Relaxed structures from a DFT study of these cases:
- methoxo(methyl)bis(methylcyclopentadienyl)hafnium adsorbed on a full inhibitor layer of (dimethylamino)trimethylsilane (bound by SiMe3(NMe2) → SiC5H14N* + ½ H2; 1.9 per nm²) on bare Ru(0001)
- the reaction Hf(MeCp)2Me(OMe) → C14H19HfO* + H* (by C-H scission; Hf(MeCp)2Me(OMe) = methoxo(methyl)bis(methylcyclopentadienyl)hafnium) at a full inhibitor layer of (dimethylamino)trimethylsilane (bound by SiMe3(NMe2) → SiC5H14N* + ½ H2; 1.9 per nm²) on bare Ru(0001)
- the reaction Hf(MeCp)2Me(OMe) → Hf(MeCp)2(OMe)* + Me* (Hf(MeCp)2Me(OMe) = methoxo(methyl)bis(methylcyclopentadienyl)hafnium) at a full inhibitor layer of (dimethylamino)trimethylsilane (bound by SiMe3(NMe2) → SiC5H14N* + ½ H2; 1.9 per nm²) on bare Ru(0001)
- the reaction [C5H14NSi]* + Hf(MeCp)2Me(OMe) → Me* + [C5H14NSi]Hf(MeCp)2(OMe)* (Hf(MeCp)2Me(OMe) = methoxo(methyl)bis(methylcyclopentadienyl)hafnium) at a full inhibitor layer of (dimethylamino)trimethylsilane (bound by SiMe3(NMe2) → SiC5H14N* + ½ H2; 1.9 per nm²) on bare Ru(0001)
- methoxo(methyl)bis(methylcyclopentadienyl)hafnium adsorbed on a full inhibitor layer of (dimethylamino)trimethylsilane (bound by SiMe3(NMe2) → SiC5H14N* + ½ H2; 1.9 per nm²), less one molecule per cell, on bare Ru(0001)
- the reaction Hf(MeCp)2Me(OMe) → C14H19HfO* + H* (by C-H scission; Hf(MeCp)2Me(OMe) = methoxo(methyl)bis(methylcyclopentadienyl)hafnium) at a full inhibitor layer of (dimethylamino)trimethylsilane (bound by SiMe3(NMe2) → SiC5H14N* + ½ H2; 1.9 per nm²), less one molecule per cell, on bare Ru(0001)

They can include metastable forms and reference structures, such as a clean host or a free molecule. Learned potentials proposed many of the starting structures, and made any amorphous part.

A slab (C29H62HfN3ORu100Si3), relaxed in r2SCAN+rVV10 with the first 50 atoms held:
199
Lattice="13.485 0 0 -6.7425 11.6784 0 0 0 30" pbc="T T F"
Ru 0 1.557 6
Ru 2.697 1.557 6
Ru 5.394 1.557 6
Ru 8.091 1.557 6
Ru 10.788 1.557 6
Ru -1.349 3.893 6
Ru 1.348 3.893 6
Ru 4.045 3.893 6
Ru 6.742 3.893 6
Ru 9.439 3.893 6
Ru -2.697 6.229 6
Ru 0 6.229 6
Ru 2.697 6.229 6
Ru 5.394 6.229 6
Ru 8.091 6.229 6
Ru -4.046 8.564 6
Ru -1.349 8.564 6
Ru 1.348 8.564 6
Ru 4.045 8.564 6
Ru 6.742 8.564 6
Ru -5.394 10.9 6
Ru -2.697 10.9 6
Ru 0 10.9 6
Ru 2.697 10.9 6
Ru 5.394 10.9 6
Ru 1.348 0.779 8.126
Ru 4.045 0.779 8.126
Ru 6.742 0.779 8.126
Ru 9.439 0.779 8.126
Ru 12.136 0.779 8.126
Ru 0 3.114 8.126
Ru 2.697 3.114 8.126
Ru 5.394 3.114 8.126
Ru 8.091 3.114 8.126
Ru 10.788 3.114 8.126
Ru -1.349 5.45 8.126
Ru 1.348 5.45 8.126
Ru 4.045 5.45 8.126
Ru 6.742 5.45 8.126
Ru 9.439 5.45 8.126
Ru -2.697 7.786 8.126
Ru 0 7.786 8.126
Ru 2.697 7.786 8.126
Ru 5.394 7.786 8.126
Ru 8.091 7.786 8.126
Ru -4.046 10.121 8.126
Ru -1.349 10.121 8.126
Ru 1.348 10.121 8.126
Ru 4.045 10.121 8.126
Ru 6.742 10.121 8.126
Ru -1.344 3.896 10.246
Ru 4.045 3.9 10.245
Ru 6.74 3.888 10.249
Ru 9.436 3.892 10.242
Ru -2.702 6.228 10.246
Ru 0.001 6.222 10.236
Ru 2.705 6.237 10.25
Ru -4.057 8.566 10.244
Ru 1.361 8.554 10.209
Ru -5.4 10.905 10.249
Ru -2.708 10.897 10.235
Ru -0.01 10.904 10.242
Ru 8.093 1.545 10.255
Ru 0.006 1.579 10.263
Ru 2.702 1.551 10.251
Ru 5.396 1.559 10.256
Ru 10.79 1.551 10.252
Ru 1.342 3.886 10.254
Ru 5.403 6.217 10.258
Ru 8.084 6.233 10.252
Ru -1.354 8.562 10.25
Ru 4.037 8.563 10.28
Ru 6.745 8.56 10.266
Ru 2.71 10.895 10.262
Ru 5.384 10.898 10.262
Ru 1.309 0.83 12.333
Ru 4.085 0.77 12.335
Ru 6.758 0.786 12.281
Ru 9.442 0.776 12.298
Ru 12.126 0.788 12.283
Ru 2.725 3.144 12.288
Ru 5.363 3.099 12.276
Ru 8.103 3.058 12.284
Ru 10.771 3.12 12.276
Ru 1.383 5.439 12.275
Ru -1.379 5.487 12.267
Ru 4.014 5.451 12.282
Ru 9.475 5.452 12.272
Ru -2.696 7.736 12.272
Ru 0.002 7.758 12.296
Ru 5.4 7.758 12.329
Ru -1.377 10.099 12.32
Ru 1.326 10.118 12.273
Ru 6.727 10.148 12.29
Ru -0.041 3.176 12.401
Ru 6.785 5.349 12.374
Ru 8.018 7.739 12.409
Ru 2.645 7.801 12.356
Ru 4.053 10.134 12.401
Ru -4.029 10.155 12.4
H -5.249 9.34 13.317
C 1.404 8.631 14.003
H 0.991 9.717 14.079
C -2.902 10.601 14.087
H 5.686 7.408 14.23
C 6.791 7.703 14.233
H 0.507 8.029 14.333
C 0.919 0.85 14.431
H 7.799 2.917 14.449
H 11.117 3.653 14.521
H -0.079 0.405 14.581
H -2 8.586 14.584
C -1.926 9.67 14.63
C 4.174 0.192 14.728
H 10.269 0.567 14.699
H 3.571 1.093 14.694
N -0.274 3.488 14.72
H 5.47 3.46 14.661
H 2.95 3.667 14.699
H 9.029 4.177 14.74
N 7.031 4.877 14.706
H -0.87 5.519 14.732
H -3.565 6.224 14.672
H 6.833 8.692 14.682
H 1.615 0.114 14.829
H 0.886 5.263 14.784
H 3.776 6.646 14.839
H 1.968 11.431 14.813
H 11.699 2.03 14.974
C 8.03 3.848 15.01
H 4.949 5.111 15.011
N 3.672 10.155 14.961
C -1.632 3.097 15.131
C -0.075 4.881 15.148
C 5.736 4.386 15.196
C 2.986 11.436 15.211
Si 7.519 6.467 15.385
Si 2.626 8.757 15.389
H -5.265 9.879 15.399
H 5.587 10.925 15.405
C 5.361 0.046 15.519
H 6.893 1.504 15.53
Si 0.934 2.359 15.458
C -1.018 10.372 15.487
C 2.546 3.279 15.646
C 9.374 6.561 15.563
H -3.848 7.615 15.695
H 5.407 9.202 15.706
C 3.498 7.163 15.758
C 4.901 10.159 15.767
H -0.168 9.941 15.987
H 3.285 2.606 16.087
H 8.011 3.573 16.078
C 6.137 1.108 16.213
H -1.818 3.342 16.187
H -0.107 4.967 16.247
H 2.43 4.132 16.32
H 5.777 4.155 16.27
H 2.787 6.528 16.298
H 2.952 11.672 16.286
H 9.733 5.997 16.431
H 4.369 7.299 16.398
H 5.503 1.934 16.53
C -5.112 9.999 16.472
H 4.685 10.374 16.826
H -5.74 10.837 16.797
H 7.997 9.108 16.97
Hf -3.003 10.58 16.955
H 6.658 0.713 17.091
C 1.895 9.181 17.082
H -0.614 1.422 17.194
C 0.324 1.983 17.202
C 6.874 6.498 17.164
H -1.436 7.87 17.204
H 1.473 10.182 17.165
H 5.824 6.221 17.258
H 1.124 8.456 17.358
H 6.991 7.487 17.611
O 3.418 0.673 17.673
H 1.073 1.362 17.697
H 0.176 2.881 17.811
H 7.452 5.796 17.775
H 2.687 9.098 17.834
C -1.925 8.535 17.903
H -3.987 7.717 18.005
C -3.267 8.453 18.323
H 3.096 2.556 18.407
C -1.343 9.66 18.547
H -0.321 9.991 18.455
C 3.546 1.602 18.702
H 4.602 1.786 18.938
C -3.535 9.52 19.218
H 7.81 9.443 19.297
C -2.332 10.245 19.366
H 3.045 1.264 19.618
C -4.836 9.802 19.894
H -2.203 11.128 19.974
H -4.977 10.872 20.058
H -4.886 9.309 20.869

A slab (C29H62HfN3ORu100Si3), relaxed in r2SCAN+rVV10 with the first 50 atoms held:
199
Lattice="13.485 0 0 -6.7425 11.6784 0 0 0 30" pbc="T T F"
Ru 0 1.557 6
Ru 2.697 1.557 6
Ru 5.394 1.557 6
Ru 8.091 1.557 6
Ru 10.788 1.557 6
Ru -1.349 3.893 6
Ru 1.348 3.893 6
Ru 4.045 3.893 6
Ru 6.742 3.893 6
Ru 9.439 3.893 6
Ru -2.697 6.229 6
Ru 0 6.229 6
Ru 2.697 6.229 6
Ru 5.394 6.229 6
Ru 8.091 6.229 6
Ru -4.046 8.564 6
Ru -1.349 8.564 6
Ru 1.348 8.564 6
Ru 4.045 8.564 6
Ru 6.742 8.564 6
Ru -5.394 10.9 6
Ru -2.697 10.9 6
Ru 0 10.9 6
Ru 2.697 10.9 6
Ru 5.394 10.9 6
Ru 1.348 0.779 8.126
Ru 4.045 0.779 8.126
Ru 6.742 0.779 8.126
Ru 9.439 0.779 8.126
Ru 12.136 0.779 8.126
Ru 0 3.114 8.126
Ru 2.697 3.114 8.126
Ru 5.394 3.114 8.126
Ru 8.091 3.114 8.126
Ru 10.788 3.114 8.126
Ru -1.349 5.45 8.126
Ru 1.348 5.45 8.126
Ru 4.045 5.45 8.126
Ru 6.742 5.45 8.126
Ru 9.439 5.45 8.126
Ru -2.697 7.786 8.126
Ru 0 7.786 8.126
Ru 2.697 7.786 8.126
Ru 5.394 7.786 8.126
Ru 8.091 7.786 8.126
Ru -4.046 10.121 8.126
Ru -1.349 10.121 8.126
Ru 1.348 10.121 8.126
Ru 4.045 10.121 8.126
Ru 6.742 10.121 8.126
Ru 2.706 1.556 10.239
Ru -1.345 3.89 10.238
Ru 4.042 3.901 10.244
Ru 6.736 3.887 10.247
Ru 9.436 3.889 10.237
Ru -2.701 6.228 10.234
Ru 0.003 6.225 10.233
Ru 8.085 6.223 10.243
Ru -4.053 8.566 10.236
Ru -1.35 8.566 10.248
Ru 1.363 8.555 10.208
Ru 6.746 8.556 10.245
Ru -0.009 10.906 10.242
Ru 8.095 1.546 10.259
Ru 10.791 1.549 10.259
Ru 0.011 1.579 10.266
Ru 5.394 1.557 10.258
Ru 1.342 3.885 10.258
Ru 2.705 6.24 10.253
Ru 5.4 6.216 10.255
Ru 4.034 8.564 10.28
Ru -5.394 10.906 10.255
Ru -2.719 10.892 10.257
Ru 2.713 10.898 10.265
Ru 5.384 10.896 10.277
Ru 1.305 0.816 12.334
Ru 4.074 0.772 12.341
Ru 6.762 0.791 12.284
Ru 9.434 0.783 12.298
Ru 12.17 0.798 12.329
Ru 2.718 3.144 12.29
Ru 5.361 3.1 12.277
Ru 8.099 3.062 12.285
Ru 10.764 3.12 12.271
Ru 1.384 5.442 12.276
Ru 4.012 5.448 12.285
Ru 9.474 5.438 12.26
Ru -1.381 5.494 12.253
Ru -2.672 7.722 12.28
Ru 0.002 7.763 12.295
Ru 5.409 7.765 12.313
Ru -1.369 10.113 12.321
Ru 1.331 10.121 12.274
Ru 6.751 10.104 12.278
Ru -0.051 3.204 12.394
Ru 6.783 5.363 12.369
Ru 8.02 7.748 12.371
Ru 2.645 7.807 12.364
Ru 4.041 10.124 12.395
Ru -4.043 10.162 12.424
H -4.1 8.537 13.28
C 1.389 8.652 14.003
H 0.992 9.746 14.08
C -2.919 10.661 14.095
C 0.339 0.789 14.24
H 5.706 7.691 14.21
C 6.831 7.915 14.168
H 12.679 0.773 14.271
H 0.481 8.058 14.324
H 7.759 3.063 14.483
H 11.09 4.081 14.571
H -1.918 8.697 14.611
H 6.931 8.919 14.593
C -1.891 9.782 14.641
C 4.098 0.27 14.721
H 3.436 1.123 14.683
H 2.862 3.33 14.729
N -0.371 3.538 14.717
H 5.477 3.573 14.683
H 8.996 4.32 14.719
N 6.996 5.03 14.668
H -3.566 6.312 14.687
H -6.139 11.516 14.707
H 10.406 0.525 14.842
H 1.014 5.142 14.763
H -0.691 5.622 14.762
H 2.062 11.479 14.823
H 11.357 2.356 14.891
H 4.9 5.216 14.938
C 7.997 4.009 15.011
H 4.051 6.836 14.952
N 3.679 10.108 15.045
C -1.775 3.36 15.125
C 5.707 4.53 15.174
C 0.024 4.886 15.154
Si 7.505 6.637 15.328
H -5.129 9.98 15.322
C 3.049 11.416 15.291
Si 0.665 2.225 15.376
Si 2.577 8.748 15.419
C 5.297 0.193 15.511
H 6.762 1.717 15.538
C -1.013 10.541 15.482
C 2.35 2.989 15.641
C 9.358 6.666 15.56
H 5.617 10.777 15.55
H -3.827 7.707 15.706
C 3.41 7.136 15.777
H 5.343 9.058 15.834
H 2.627 6.376 15.858
C 4.886 10.042 15.883
H -0.134 10.161 15.974
H 7.983 3.78 16.09
C 6.014 1.292 16.211
H 2.994 2.293 16.176
H -1.905 3.546 16.201
H 2.222 3.866 16.284
H 5.743 4.359 16.259
H 0.033 4.962 16.255
H 9.662 6.085 16.437
C -5.064 10.063 16.408
H 2.953 11.622 16.368
H 5.338 2.091 16.513
H 3.961 7.157 16.717
H -5.712 10.885 16.727
H 8.013 9.155 16.845
H 4.649 10.26 16.937
Hf -2.988 10.646 16.967
H 6.536 0.923 17.099
H 12.562 1.325 17.109
C 0.046 1.83 17.114
H 5.747 6.523 17.145
C 6.823 6.671 17.092
C 1.811 9.162 17.096
H -1.433 7.923 17.188
H 1.417 10.173 17.185
H 1.013 8.457 17.342
H 0.766 1.17 17.605
H 7.047 7.615 17.593
O 3.352 0.702 17.721
H -0.044 2.73 17.732
H 7.294 5.875 17.678
C -1.917 8.586 17.892
H 2.581 9.047 17.866
H -3.987 7.785 17.986
C -3.262 8.512 18.31
H 2.647 2.441 18.537
C -1.327 9.699 18.549
H -0.303 10.022 18.464
C 3.373 1.647 18.742
H 4.365 2.109 18.826
C -3.522 9.571 19.215
H 7.826 9.456 19.303
C -2.313 10.286 19.371
H 3.122 1.202 19.713
C -4.827 9.856 19.884
H -4.991 10.928 20.006
H -2.174 11.163 19.985
H -4.866 9.401 20.877

A slab (C15H42N3Ru100Si3), relaxed in r2SCAN+rVV10 with the first 50 atoms held:
163
Lattice="13.485 0 0 -6.7425 11.6784 0 0 0 25" pbc="T T F"
Ru 0 1.557 6
Ru 2.697 1.557 6
Ru 5.394 1.557 6
Ru 8.091 1.557 6
Ru 10.788 1.557 6
Ru -1.349 3.893 6
Ru 1.348 3.893 6
Ru 4.045 3.893 6
Ru 6.742 3.893 6
Ru 9.439 3.893 6
Ru -2.697 6.229 6
Ru 0 6.229 6
Ru 2.697 6.229 6
Ru 5.394 6.229 6
Ru 8.091 6.229 6
Ru -4.046 8.564 6
Ru -1.349 8.564 6
Ru 1.348 8.564 6
Ru 4.045 8.564 6
Ru 6.742 8.564 6
Ru -5.394 10.9 6
Ru -2.697 10.9 6
Ru 0 10.9 6
Ru 2.697 10.9 6
Ru 5.394 10.9 6
Ru 1.348 0.779 8.126
Ru 4.045 0.779 8.126
Ru 6.742 0.779 8.126
Ru 9.439 0.779 8.126
Ru 12.136 0.779 8.126
Ru 0 3.114 8.126
Ru 2.697 3.114 8.126
Ru 5.394 3.114 8.126
Ru 8.091 3.114 8.126
Ru 10.788 3.114 8.126
Ru -1.349 5.45 8.126
Ru 1.348 5.45 8.126
Ru 4.045 5.45 8.126
Ru 6.742 5.45 8.126
Ru 9.439 5.45 8.126
Ru -2.697 7.786 8.126
Ru 0 7.786 8.126
Ru 2.697 7.786 8.126
Ru 5.394 7.786 8.126
Ru 8.091 7.786 8.126
Ru -4.046 10.121 8.126
Ru -1.349 10.121 8.126
Ru 1.348 10.121 8.126
Ru 4.045 10.121 8.126
Ru 6.742 10.121 8.126
Ru 2.7 1.558 10.223
Ru -2.697 6.227 10.241
Ru -0.002 6.226 10.247
Ru -4.048 8.558 10.246
Ru 1.356 8.554 10.215
Ru 6.749 8.55 10.248
Ru -0.006 10.908 10.234
Ru 0.005 1.573 10.258
Ru 5.394 1.556 10.258
Ru 8.093 1.552 10.257
Ru 10.785 1.555 10.252
Ru -1.34 3.888 10.256
Ru 1.344 3.88 10.26
Ru 4.045 3.898 10.251
Ru 6.739 3.889 10.251
Ru 9.438 3.892 10.251
Ru 2.704 6.238 10.259
Ru 5.401 6.217 10.265
Ru 8.089 6.225 10.252
Ru -1.35 8.559 10.252
Ru 4.033 8.556 10.275
Ru -5.386 10.908 10.254
Ru -2.703 10.9 10.25
Ru 2.706 10.901 10.257
Ru 5.386 10.893 10.262
Ru 1.312 0.763 12.336
Ru 4.047 0.76 12.298
Ru 6.724 0.775 12.297
Ru 9.433 0.784 12.301
Ru 12.141 0.77 12.314
Ru 2.729 3.113 12.288
Ru 5.363 3.079 12.287
Ru 8.103 3.067 12.293
Ru 10.764 3.118 12.286
Ru 1.374 5.433 12.288
Ru -1.375 5.475 12.281
Ru 4.008 5.454 12.295
Ru 9.486 5.45 12.279
Ru -2.705 7.79 12.295
Ru -0.014 7.768 12.327
Ru 5.403 7.774 12.331
Ru -4.008 10.113 12.298
Ru -1.404 10.145 12.29
Ru 1.328 10.134 12.288
Ru 4.03 10.128 12.337
Ru 6.758 10.106 12.28
Ru -0.007 3.171 12.406
Ru 6.781 5.375 12.385
Ru 2.659 7.799 12.384
Ru 8.051 7.781 12.352
C 1.376 8.628 13.953
H 0.979 9.748 14.048
C 0.169 0.418 14.127
H 12.517 0.582 14.218
H 5.746 7.802 14.24
C 6.876 8.021 14.165
H 0.415 8.064 14.245
H 7.589 3.099 14.643
H 6.973 9.016 14.623
H 7.053 11.104 14.583
H 3.072 2.554 14.728
N -0.042 3.275 14.729
N 6.965 5.122 14.696
H 5.389 3.728 14.801
H -1.889 4.289 14.801
H 8.919 4.278 14.778
H -3.513 6.362 14.759
H 11.457 2.527 14.887
H 1.703 4.471 14.866
H 0.173 5.368 14.878
H 4.87 5.412 14.878
H 1.972 11.563 14.996
C 7.902 4.054 15.102
H 10.347 0.508 15.174
C -1.434 3.383 15.219
C 0.676 4.462 15.236
C 5.641 4.716 15.208
Si 0.748 1.744 15.297
Si 7.535 6.731 15.324
N 3.449 10.102 15.409
C 2.579 2 15.536
H 3.997 7.027 15.48
H 3.069 1.021 15.57
C 9.38 6.742 15.598
Si 2.287 8.784 15.578
C 2.898 11.446 15.566
H -3.796 7.784 15.736
H 5.384 10.738 15.907
H 2.453 6.387 16.015
C 3.14 7.23 16.119
H 5.121 9.002 16.071
H 7.89 3.91 16.193
C 4.661 9.978 16.211
H -1.464 3.445 16.315
H 0.683 4.48 16.337
H 5.636 4.649 16.305
H 2.772 2.517 16.482
H 9.641 6.185 16.503
H 9.436 0.009 16.622
H 0.402 10.091 16.575
C 1.014 9.239 16.881
H 12.51 1.15 17.048
C 0.092 1.377 17.026
H 0.34 8.395 17.05
C 6.83 6.94 17.058
H 5.742 6.968 17.099
H 3.465 7.282 17.162
H 4.468 10.12 17.288
H 0.621 0.504 17.42
H 7.205 7.88 17.475
H 0.279 2.203 17.718
H 7.171 6.138 17.721
H 1.481 9.484 17.84

A slab (C15H42N3Ru100Si3), relaxed in r2SCAN+rVV10 with the first 50 atoms held:
163
Lattice="13.485 0 0 -6.7425 11.6784 0 0 0 25" pbc="T T F"
Ru 0 1.557 6
Ru 2.697 1.557 6
Ru 5.394 1.557 6
Ru 8.091 1.557 6
Ru 10.788 1.557 6
Ru -1.349 3.893 6
Ru 1.348 3.893 6
Ru 4.045 3.893 6
Ru 6.742 3.893 6
Ru 9.439 3.893 6
Ru -2.697 6.229 6
Ru 0 6.229 6
Ru 2.697 6.229 6
Ru 5.394 6.229 6
Ru 8.091 6.229 6
Ru -4.046 8.564 6
Ru -1.349 8.564 6
Ru 1.348 8.564 6
Ru 4.045 8.564 6
Ru 6.742 8.564 6
Ru -5.394 10.9 6
Ru -2.697 10.9 6
Ru 0 10.9 6
Ru 2.697 10.9 6
Ru 5.394 10.9 6
Ru 1.348 0.779 8.126
Ru 4.045 0.779 8.126
Ru 6.742 0.779 8.126
Ru 9.439 0.779 8.126
Ru 12.136 0.779 8.126
Ru 0 3.114 8.126
Ru 2.697 3.114 8.126
Ru 5.394 3.114 8.126
Ru 8.091 3.114 8.126
Ru 10.788 3.114 8.126
Ru -1.349 5.45 8.126
Ru 1.348 5.45 8.126
Ru 4.045 5.45 8.126
Ru 6.742 5.45 8.126
Ru 9.439 5.45 8.126
Ru -2.697 7.786 8.126
Ru 0 7.786 8.126
Ru 2.697 7.786 8.126
Ru 5.394 7.786 8.126
Ru 8.091 7.786 8.126
Ru -4.046 10.121 8.126
Ru -1.349 10.121 8.126
Ru 1.348 10.121 8.126
Ru 4.045 10.121 8.126
Ru 6.742 10.121 8.126
Ru -0.006 1.557 10.248
Ru 5.396 1.553 10.229
Ru -1.351 3.893 10.249
Ru 1.358 3.891 10.248
Ru 9.442 3.894 10.25
Ru 2.698 6.23 10.241
Ru 5.394 6.228 10.249
Ru -4.058 8.551 10.232
Ru 4.043 8.564 10.241
Ru 6.741 8.562 10.24
Ru -5.404 10.9 10.246
Ru 2.707 1.576 10.262
Ru 8.091 1.557 10.258
Ru 10.789 1.553 10.265
Ru 4.041 3.886 10.256
Ru 6.74 3.896 10.251
Ru -2.704 6.215 10.259
Ru -0.002 6.226 10.256
Ru 8.091 6.221 10.253
Ru -1.341 8.567 10.257
Ru 1.347 8.571 10.257
Ru -2.682 10.906 10.265
Ru 0.007 10.888 10.261
Ru 2.694 10.894 10.252
Ru 5.397 10.9 10.253
Ru 1.353 0.766 12.313
Ru 3.981 0.789 12.341
Ru 6.727 0.805 12.279
Ru 9.459 0.796 12.291
Ru 12.139 0.774 12.308
Ru -0.036 3.118 12.286
Ru 5.425 3.108 12.295
Ru 8.07 3.089 12.289
Ru 10.808 3.081 12.292
Ru -1.32 5.439 12.283
Ru 6.704 5.443 12.288
Ru 1.333 5.477 12.277
Ru 4.066 5.476 12.29
Ru -2.71 7.78 12.3
Ru 0.011 7.757 12.302
Ru 2.723 7.756 12.282
Ru 5.401 7.79 12.286
Ru 8.112 7.781 12.346
Ru -4.052 10.096 12.268
Ru 4.092 10.115 12.288
Ru 6.709 10.12 12.295
Ru 2.688 3.183 12.406
Ru 9.428 5.392 12.393
Ru -1.325 10.126 12.367
Ru 1.391 10.125 12.401
C 2.808 0.519 14.149
C -4.161 8.15 14.098
H 1.668 0.675 14.231
H -3.032 7.92 14.193
H -4.258 9.155 14.543
C -1.313 10.265 14.514
H 9.42 0.398 14.588
H 0.315 7.167 14.582
H -3.798 11.209 14.607
N 2.552 3.357 14.733
H 0.675 4.324 14.735
N 9.4 5.289 14.726
H 3.731 9.956 14.738
N 1.631 10.232 14.689
H 5.713 2.523 14.803
H 0.579 2.557 14.844
H 9.01 3.219 14.848
H -2.319 4.135 14.804
H 6.318 6.254 14.802
H 2.787 8.456 14.826
H -1.382 11.331 14.754
H 7.664 0.552 14.856
H 7.561 4.239 14.892
H 4.259 4.609 14.89
H 2.704 5.456 14.869
H -2.05 5.883 14.866
H -2.226 9.806 14.913
C 1.804 11.638 15.106
C 1.142 3.435 15.176
C 8.593 4.158 15.234
C 3.226 4.569 15.244
C -2.705 5.078 15.212
C 2.822 9.498 15.156
Si 3.335 1.844 15.342
Si 8.714 6.871 15.299
Si 0.108 9.571 15.425
C 0.207 7.71 15.534
C 6.879 6.739 15.607
C 5.141 2.188 15.676
H 6.476 7.754 15.689
H 5.614 1.276 16.049
H -0.717 7.358 16.002
H 8.742 0.031 16.185
H 1.038 7.4 16.175
H 1.076 3.51 16.27
H 8.613 4.122 16.334
H 3.216 4.595 16.345
H -2.671 5.027 16.309
H 2.904 9.532 16.253
H 5.228 2.942 16.465
H 6.685 6.214 16.549
H -2.952 7.448 16.941
H 1.575 1.158 17.005
C 2.631 1.433 17.038
C -4.026 7.253 16.987
C 0.072 10.125 17.23
H -0.076 11.2 17.346
H 3.182 0.573 17.434
H -4.506 8.157 17.375
H 9.289 6.458 17.719
H -0.775 9.63 17.715
H 2.751 2.249 17.756
H 0.969 9.844 17.789
